Relaxed structures: P63/mmc WS2(0001) on P63/mmc MoTe2(0001)

4 cells of WS2(0001) on 3 of MoTe2(0001), with [2-1-10] along [1-100]; the film is strained by −3.0% and −3.0% in the plane and +2.1% along its normal. The learned potential PET-MAD placed the film on the substrate, for up to three pairs of terminations. DFT then relaxed up to 6 Å on each side of the interface, with the rest of the substrate held and the rest of the film rigid, and the same atoms of each slab alone.

The interface (12 Mo, 32 S, 24 Te and 16 W atoms), relaxed in r2SCAN+rVV10:
84
Lattice="0 6.1415 0 -5.3187 -3.0708 0 0 0 64" pbc="T T F"
Te -3.551 -2.047 6.869
Te -1.778 1.024 6.869
Te -0.005 4.094 6.869
Mo -1.78 -1.023 8.658
Mo -3.553 2.048 8.658
Mo -0.007 2.048 8.658
Te -3.552 -2.047 10.452
Te -1.779 1.024 10.452
Te -0.006 4.094 10.452
Te -1.773 -1.024 13.93
Te -3.546 2.047 13.93
Te 0 2.047 13.93
Mo -3.546 -2.047 15.725
Mo -1.773 1.024 15.725
Mo 0 4.094 15.725
Te -1.773 -1.024 17.521
Te -3.546 2.047 17.521
Te 0 2.047 17.521
Te -3.546 -2.047 21.05
Te -1.773 1.024 21.05
Te 0 4.094 21.05
Mo -1.773 -1.024 22.845
Mo -3.546 2.047 22.845
Mo 0 2.047 22.845
Te -3.546 -2.047 24.64
Te -1.773 1.024 24.64
Te 0 4.094 24.64
Te -1.789 -1.005 28.062
Te -3.566 2.073 28.06
Te -0.013 2.072 28.062
Mo -1.791 1.049 29.843
Mo -3.563 -2.026 29.858
Mo -0.015 4.118 29.857
Te -1.788 -0.987 31.639
Te -3.554 2.064 31.644
Te -0.028 2.064 31.641
S -4.54 -0.377 35.182
S -1.886 1.151 35.172
S -4.553 2.691 35.18
S -1.887 4.214 35.183
W -3.66 -1.918 36.778
W -1.004 -0.385 36.777
W -3.658 1.156 36.777
W -0.997 2.685 36.777
S -4.543 -0.381 38.376
S -1.886 1.152 38.375
S -4.549 2.689 38.375
S -1.887 4.22 38.376
S -3.658 -1.919 41.498
S -0.999 -0.384 41.498
S -3.658 1.152 41.498
S -0.999 2.687 41.498
W -4.544 -0.384 43.092
W -1.885 1.151 43.092
W -4.544 2.686 43.092
W -1.885 4.222 43.092
S -3.658 -1.919 44.687
S -0.999 -0.384 44.687
S -3.658 1.152 44.687
S -0.999 2.687 44.687
S -4.548 -0.383 47.835
S -1.888 1.153 47.835
S -4.548 2.688 47.835
S -1.888 4.224 47.835
W -3.663 -1.917 49.429
W -1.003 -0.382 49.429
W -3.663 1.153 49.429
W -1.003 2.689 49.429
S -4.547 -0.382 51.023
S -1.888 1.153 51.023
S -4.547 2.688 51.023
S -1.888 4.224 51.023
S -3.663 -1.915 54.087
S -1.004 -0.379 54.087
S -3.663 1.156 54.087
S -1.004 2.692 54.087
W -4.549 -0.381 55.682
W -1.889 1.155 55.682
W -4.549 2.69 55.682
W -1.889 4.226 55.682
S -3.661 -1.915 57.278
S -1.002 -0.38 57.278
S -3.661 1.155 57.278
S -1.002 2.691 57.278

The strained slab of P63/mmc WS2(0001) alone (32 S and 16 W atoms), relaxed in r2SCAN+rVV10:
48
Lattice="0 6.1415 0 -5.3187 -3.0708 0 0 0 35.84" pbc="T T F"
S -4.559 -0.368 6.902
S -1.901 1.167 6.902
S -4.559 2.702 6.902
S -1.901 4.239 6.902
W -3.676 -1.904 8.497
W -1.017 -0.368 8.497
W -3.676 1.167 8.497
W -1.017 2.702 8.497
S -4.561 -0.367 10.093
S -1.902 1.167 10.092
S -4.561 2.702 10.092
S -1.902 4.239 10.092
S -3.682 -1.895 13.159
S -1.022 -0.36 13.159
S -3.682 1.176 13.159
S -1.022 2.711 13.159
W -4.567 -0.36 14.753
W -1.908 1.175 14.753
W -4.567 2.711 14.753
W -1.908 4.246 14.753
S -3.681 -1.895 16.348
S -1.022 -0.36 16.348
S -3.681 1.176 16.348
S -1.022 2.711 16.348
S -4.571 -0.358 19.496
S -1.911 1.177 19.496
S -4.571 2.712 19.496
S -1.911 4.248 19.496
W -3.686 -1.893 21.09
W -1.026 -0.358 21.09
W -3.686 1.177 21.09
W -1.026 2.713 21.09
S -4.571 -0.358 22.684
S -1.911 1.177 22.684
S -4.571 2.712 22.684
S -1.911 4.248 22.684
S -3.686 -1.89 25.747
S -1.027 -0.355 25.747
S -3.686 1.18 25.747
S -1.027 2.716 25.747
W -4.572 -0.357 27.343
W -1.913 1.179 27.343
W -4.572 2.714 27.343
W -1.913 4.25 27.343
S -3.684 -1.891 28.938
S -1.025 -0.356 28.938
S -3.684 1.179 28.938
S -1.025 2.715 28.938
